Relaxed surfaces of VTi4Si3 (P-31m)

Miller indices refer to the conventional cell with roughly a = 7.3 Å, c = 5.0 Å. A slab's termination, or an adsorbate's site, needn't be the most stable one. Unless it was free, the lattice is the bulk crystal's, which may come from another functional.

A (0001) slab (24 Si, 32 Ti and 8 V atoms), relaxed in RPBE:
64
Lattice="7.4511 0 0 0 12.9056 0 0 0 24.8481" pbc="T T F"
Ti 7.406 8.652 7.427
Ti 3.68 10.706 7.427
Si 6.707 6.468 8.593
Si 2.234 8.984 8.607
Si 5.959 10.375 8.607
Si 2.982 12.89 8.593
Ti 0.907 1.58 8.745
Si 5.978 2.589 8.709
Si 2.252 3.864 8.709
Ti 4.632 4.873 8.745
Ti 5.624 0.041 8.785
Ti 1.899 6.412 8.785
Ti 4.666 8.079 8.766
Ti 0.941 11.279 8.766
V 3.743 2.123 9.738
V 0.017 4.33 9.738
V 7.44 8.627 9.873
V 3.715 10.731 9.873
Ti 1.845 0.008 11.135
Si 4.487 0.003 11.124
Si 1.502 2.591 11.055
Si 5.227 3.862 11.055
Si 0.762 6.45 11.124
Ti 5.571 6.445 11.135
Si 5.201 9.008 11.15
Si 1.476 10.35 11.15
Ti 6.561 1.564 11.172
Ti 2.836 4.889 11.172
Ti 2.792 8.06 11.18
Ti 6.518 11.299 11.18
Ti 3.723 2.157 12.407
Ti 7.448 4.296 12.407
Ti 0.003 8.61 12.441
Ti 3.728 10.749 12.441
Ti 0.933 1.607 13.668
Si 5.976 2.556 13.698
Si 2.25 3.897 13.698
Ti 4.659 4.846 13.668
Ti 1.88 6.46 13.713
Si 6.689 6.456 13.724
Ti 4.616 8.017 13.677
Ti 0.89 11.341 13.677
Si 2.964 12.902 13.724
Ti 5.606 12.898 13.713
Si 2.224 9.044 13.793
Si 5.949 10.315 13.793
V 3.736 2.175 14.975
V 0.011 4.278 14.975
V 7.434 8.576 15.11
V 3.708 10.783 15.11
Ti 6.51 1.626 16.082
Ti 2.785 4.826 16.082
Ti 5.552 6.493 16.063
Ti 2.819 8.032 16.103
Si 5.199 9.041 16.14
Si 1.473 10.317 16.14
Ti 6.544 11.326 16.103
Ti 1.827 12.865 16.063
Si 1.492 2.531 16.241
Si 5.217 3.922 16.241
Si 4.469 0.015 16.255
Si 0.744 6.438 16.255
Ti 3.771 2.2 17.421
Ti 0.045 4.253 17.421

A (0001) slab with H added as an adsorbate (1 H, 24 Si, 32 Ti and 8 V atoms), relaxed in RPBE with the first 34 atoms held:
65
Lattice="7.4511 0 0 0 12.9056 0 0 0 24.8481" pbc="T T F"
Ti 7.406 8.652 6.177
Ti 3.68 10.706 6.177
Si 6.707 6.468 7.343
Si 2.982 12.89 7.343
Si 2.234 8.984 7.357
Si 5.959 10.375 7.357
Ti 5.624 0.041 7.535
Ti 0.907 1.58 7.495
Si 5.978 2.589 7.459
Si 2.252 3.864 7.459
Ti 4.632 4.873 7.495
Ti 1.899 6.412 7.535
Ti 4.666 8.079 7.516
Ti 0.941 11.279 7.516
V 3.743 2.123 8.488
V 0.017 4.33 8.488
V 7.44 8.627 8.623
V 3.715 10.731 8.623
Si 1.502 2.591 9.805
Si 5.227 3.862 9.805
Ti 1.845 0.008 9.885
Si 4.487 0.003 9.874
Ti 6.561 1.564 9.922
Ti 2.836 4.889 9.922
Si 0.762 6.45 9.874
Ti 5.571 6.445 9.885
Ti 2.792 8.06 9.93
Si 5.201 9.008 9.9
Si 1.476 10.35 9.9
Ti 6.518 11.299 9.93
Ti 3.723 2.157 11.157
Ti 7.448 4.296 11.157
Ti 0.003 8.61 11.191
Ti 3.728 10.749 11.191
Ti 0.936 1.609 12.417
Ti 4.662 4.843 12.407
Ti 4.614 8.016 12.42
Ti 0.888 11.344 12.428
Si 5.977 2.555 12.452
Si 2.254 3.899 12.465
Ti 1.882 6.46 12.454
Si 6.689 6.457 12.49
Si 5.948 10.315 12.549
Si 2.964 12.902 12.477
Ti 5.605 12.897 12.463
Si 2.222 9.045 12.554
V 3.738 2.172 13.719
V 0.015 4.279 13.716
V 7.436 8.582 13.856
V 3.705 10.788 13.859
Ti 6.528 1.611 14.831
Ti 2.81 4.884 14.849
Ti 5.494 6.489 14.821
Ti 1.818 12.869 14.816
Ti 2.838 8 14.858
Si 5.213 9.067 14.861
Si 1.481 10.31 14.885
Ti 6.561 11.352 14.852
Si 4.466 0.016 15.002
Si 1.507 2.55 14.979
Si 5.231 3.898 14.962
Si 0.707 6.443 14.975
H 3.72 6.462 15.653
Ti 3.777 2.204 16.168
Ti 0.046 4.254 16.162

A (0001) slab with H added as an adsorbate (1 H, 24 Si, 32 Ti and 8 V atoms), relaxed in RPBE with the first 34 atoms held:
65
Lattice="7.4511 0 0 0 12.9056 0 0 0 24.8481" pbc="T T F"
Ti 7.406 8.652 6.177
Ti 3.68 10.706 6.177
Si 6.707 6.468 7.343
Si 2.982 12.89 7.343
Si 2.234 8.984 7.357
Si 5.959 10.375 7.357
Ti 5.624 0.041 7.535
Ti 0.907 1.58 7.495
Si 5.978 2.589 7.459
Si 2.252 3.864 7.459
Ti 4.632 4.873 7.495
Ti 1.899 6.412 7.535
Ti 4.666 8.079 7.516
Ti 0.941 11.279 7.516
V 3.743 2.123 8.488
V 0.017 4.33 8.488
V 7.44 8.627 8.623
V 3.715 10.731 8.623
Si 1.502 2.591 9.805
Si 5.227 3.862 9.805
Ti 1.845 0.008 9.885
Si 4.487 0.003 9.874
Ti 6.561 1.564 9.922
Ti 2.836 4.889 9.922
Si 0.762 6.45 9.874
Ti 5.571 6.445 9.885
Ti 2.792 8.06 9.93
Si 5.201 9.008 9.9
Si 1.476 10.35 9.9
Ti 6.518 11.299 9.93
Ti 3.723 2.157 11.157
Ti 7.448 4.296 11.157
Ti 0.003 8.61 11.191
Ti 3.728 10.749 11.191
Ti 4.649 4.862 12.328
Si 2.251 3.903 12.435
Ti 4.611 8.021 12.43
Ti 0.892 11.345 12.418
Si 2.967 0 12.474
Ti 0.943 1.617 12.451
Si 5.977 2.563 12.491
Ti 1.867 6.463 12.49
Si 6.682 6.458 12.473
Si 5.949 10.317 12.538
Ti 5.611 12.9 12.459
Si 2.218 9.046 12.556
V 3.725 2.174 13.727
V 0.033 4.282 13.733
V 7.424 8.567 13.873
V 3.706 10.798 13.863
Si 5.178 3.988 14.733
Ti 2.768 4.861 14.812
Ti 5.536 6.523 14.809
Ti 6.541 11.339 14.837
Ti 1.819 12.871 14.806
Ti 2.791 8.037 14.876
Si 5.18 9.057 14.892
Si 1.466 10.326 14.882
Si 4.469 0.032 14.989
Ti 6.498 1.671 14.962
Si 1.522 2.545 15.088
Si 0.723 6.42 15.063
Ti 3.985 2.279 16.171
Ti 7.291 4.15 16.172
H 6.058 2.399 16.714

A (0001) slab with S added as an adsorbate (1 S, 24 Si, 32 Ti and 8 V atoms), relaxed in RPBE with the first 34 atoms held:
65
Lattice="7.4511 0 0 0 12.9056 0 0 0 24.8481" pbc="T T F"
Ti 7.406 8.652 6.177
Ti 3.68 10.706 6.177
Si 6.707 6.468 7.343
Si 2.982 12.89 7.343
Si 2.234 8.984 7.357
Si 5.959 10.375 7.357
Ti 5.624 0.041 7.535
Ti 0.907 1.58 7.495
Si 5.978 2.589 7.459
Si 2.252 3.864 7.459
Ti 4.632 4.873 7.495
Ti 1.899 6.412 7.535
Ti 4.666 8.079 7.516
Ti 0.941 11.279 7.516
V 3.743 2.123 8.488
V 0.017 4.33 8.488
V 7.44 8.627 8.623
V 3.715 10.731 8.623
Si 1.502 2.591 9.805
Si 5.227 3.862 9.805
Ti 1.845 0.008 9.885
Si 4.487 0.003 9.874
Ti 6.561 1.564 9.922
Ti 2.836 4.889 9.922
Si 0.762 6.45 9.874
Ti 5.571 6.445 9.885
Ti 2.792 8.06 9.93
Si 5.201 9.008 9.9
Si 1.476 10.35 9.9
Ti 6.518 11.299 9.93
Ti 3.723 2.157 11.157
Ti 7.448 4.296 11.157
Ti 0.003 8.61 11.191
Ti 3.728 10.749 11.191
Ti 4.655 4.849 12.336
Ti 0.941 1.614 12.434
Si 2.248 3.904 12.441
Ti 4.609 8.017 12.432
Ti 0.894 11.342 12.416
Si 2.971 0.003 12.485
Si 5.978 2.562 12.517
Ti 1.869 6.465 12.486
Si 6.682 6.457 12.473
Si 2.218 9.046 12.548
Si 5.946 10.316 12.543
Ti 5.62 12.902 12.451
V 3.726 2.184 13.71
V 0.022 4.29 13.725
V 7.425 8.567 13.866
V 3.7 10.787 13.86
Si 5.192 3.962 14.737
Ti 2.796 4.884 14.813
Ti 5.543 6.508 14.814
Ti 6.527 11.353 14.849
Ti 1.755 12.885 14.797
Si 4.43 0.043 14.935
Ti 2.785 8.055 14.876
Si 5.183 9.053 14.887
Si 1.457 10.329 14.879
Ti 6.523 1.607 15.037
Si 1.515 2.576 15.018
Si 0.728 6.43 15.048
Ti 3.899 2.273 16.229
Ti 7.353 4.191 16.239
S 6.062 2.436 17.337

A (0001) slab with S added as an adsorbate (1 S, 24 Si, 32 Ti and 8 V atoms), relaxed in RPBE with the first 34 atoms held:
65
Lattice="7.4511 0 0 0 12.9056 0 0 0 24.8481" pbc="T T F"
Ti 7.406 8.652 6.177
Ti 3.68 10.706 6.177
Si 6.707 6.468 7.343
Si 2.982 12.89 7.343
Si 2.234 8.984 7.357
Si 5.959 10.375 7.357
Ti 5.624 0.041 7.535
Ti 0.907 1.58 7.495
Si 5.978 2.589 7.459
Si 2.252 3.864 7.459
Ti 4.632 4.873 7.495
Ti 1.899 6.412 7.535
Ti 4.666 8.079 7.516
Ti 0.941 11.279 7.516
V 3.743 2.123 8.488
V 0.017 4.33 8.488
V 7.44 8.627 8.623
V 3.715 10.731 8.623
Si 1.502 2.591 9.805
Si 5.227 3.862 9.805
Ti 1.845 0.008 9.885
Si 4.487 0.003 9.874
Ti 6.561 1.564 9.922
Ti 2.836 4.889 9.922
Si 0.762 6.45 9.874
Ti 5.571 6.445 9.885
Ti 2.792 8.06 9.93
Si 5.201 9.008 9.9
Si 1.476 10.35 9.9
Ti 6.518 11.299 9.93
Ti 3.723 2.157 11.157
Ti 7.448 4.296 11.157
Ti 0.003 8.61 11.191
Ti 3.728 10.749 11.191
Ti 0.94 1.607 12.407
Ti 4.661 4.839 12.414
Ti 4.612 8.017 12.425
Ti 0.888 11.343 12.412
Ti 5.612 12.894 12.447
Si 5.986 2.545 12.502
Si 2.246 3.901 12.455
Ti 1.875 6.462 12.46
Si 6.682 6.456 12.465
Si 2.965 12.903 12.521
Si 2.22 9.045 12.553
Si 5.953 10.314 12.567
V 3.739 2.189 13.704
V 0.002 4.301 13.714
V 7.423 8.558 13.849
V 3.723 10.766 13.852
Ti 2.821 4.884 14.828
Ti 5.546 6.476 14.811
Si 1.506 10.253 14.777
Si 4.411 0.025 14.895
Si 1.518 2.604 14.894
Ti 2.829 7.994 14.863
Si 5.196 9.027 14.889
Ti 6.539 11.302 14.928
Ti 1.794 12.885 14.899
Ti 6.53 1.592 14.962
Si 5.227 3.905 14.982
Si 0.739 6.44 15.001
Ti 3.755 2.186 16.15
Ti 0.055 4.262 16.162
S 0.005 12.857 16.525

A (0001) slab with S added as an adsorbate (1 S, 24 Si, 32 Ti and 8 V atoms), relaxed in RPBE with the first 34 atoms held:
65
Lattice="7.4511 0 0 0 12.9056 0 0 0 24.8481" pbc="T T F"
Ti 7.406 8.652 6.177
Ti 3.68 10.706 6.177
Si 6.707 6.468 7.343
Si 2.982 12.89 7.343
Si 2.234 8.984 7.357
Si 5.959 10.375 7.357
Ti 5.624 0.041 7.535
Ti 0.907 1.58 7.495
Si 5.978 2.589 7.459
Si 2.252 3.864 7.459
Ti 4.632 4.873 7.495
Ti 1.899 6.412 7.535
Ti 4.666 8.079 7.516
Ti 0.941 11.279 7.516
V 3.743 2.123 8.488
V 0.017 4.33 8.488
V 7.44 8.627 8.623
V 3.715 10.731 8.623
Si 1.502 2.591 9.805
Si 5.227 3.862 9.805
Ti 1.845 0.008 9.885
Si 4.487 0.003 9.874
Ti 6.561 1.564 9.922
Ti 2.836 4.889 9.922
Si 0.762 6.45 9.874
Ti 5.571 6.445 9.885
Ti 2.792 8.06 9.93
Si 5.201 9.008 9.9
Si 1.476 10.35 9.9
Ti 6.518 11.299 9.93
Ti 3.723 2.157 11.157
Ti 7.448 4.296 11.157
Ti 0.003 8.61 11.191
Ti 3.728 10.749 11.191
Ti 0.928 1.587 12.316
Si 5.986 2.542 12.447
Si 2.258 3.905 12.446
Ti 4.676 4.83 12.444
Ti 4.603 8.007 12.44
Ti 0.875 11.346 12.43
Ti 1.88 6.467 12.481
Si 6.686 6.461 12.477
Si 5.94 10.309 12.547
Si 2.96 12.898 12.48
Ti 5.6 12.891 12.481
Si 2.218 9.053 12.553
V 3.776 2.162 13.722
V 7.439 4.294 13.725
V 7.428 8.573 13.88
V 3.706 10.797 13.881
Si 1.562 2.654 14.562
Ti 6.579 1.589 14.848
Ti 2.84 4.892 14.815
Ti 5.548 6.484 14.821
Ti 1.822 0.016 14.854
Ti 2.788 8.059 14.881
Si 5.179 9.028 14.901
Si 1.457 10.343 14.888
Ti 6.492 11.285 14.887
Si 0.747 6.416 15.04
Si 4.469 0.047 15.055
Si 5.241 3.884 15.114
Ti 3.515 2.223 16.192
Ti 0.206 4.101 16.19
S 1.013 1.668 16.65
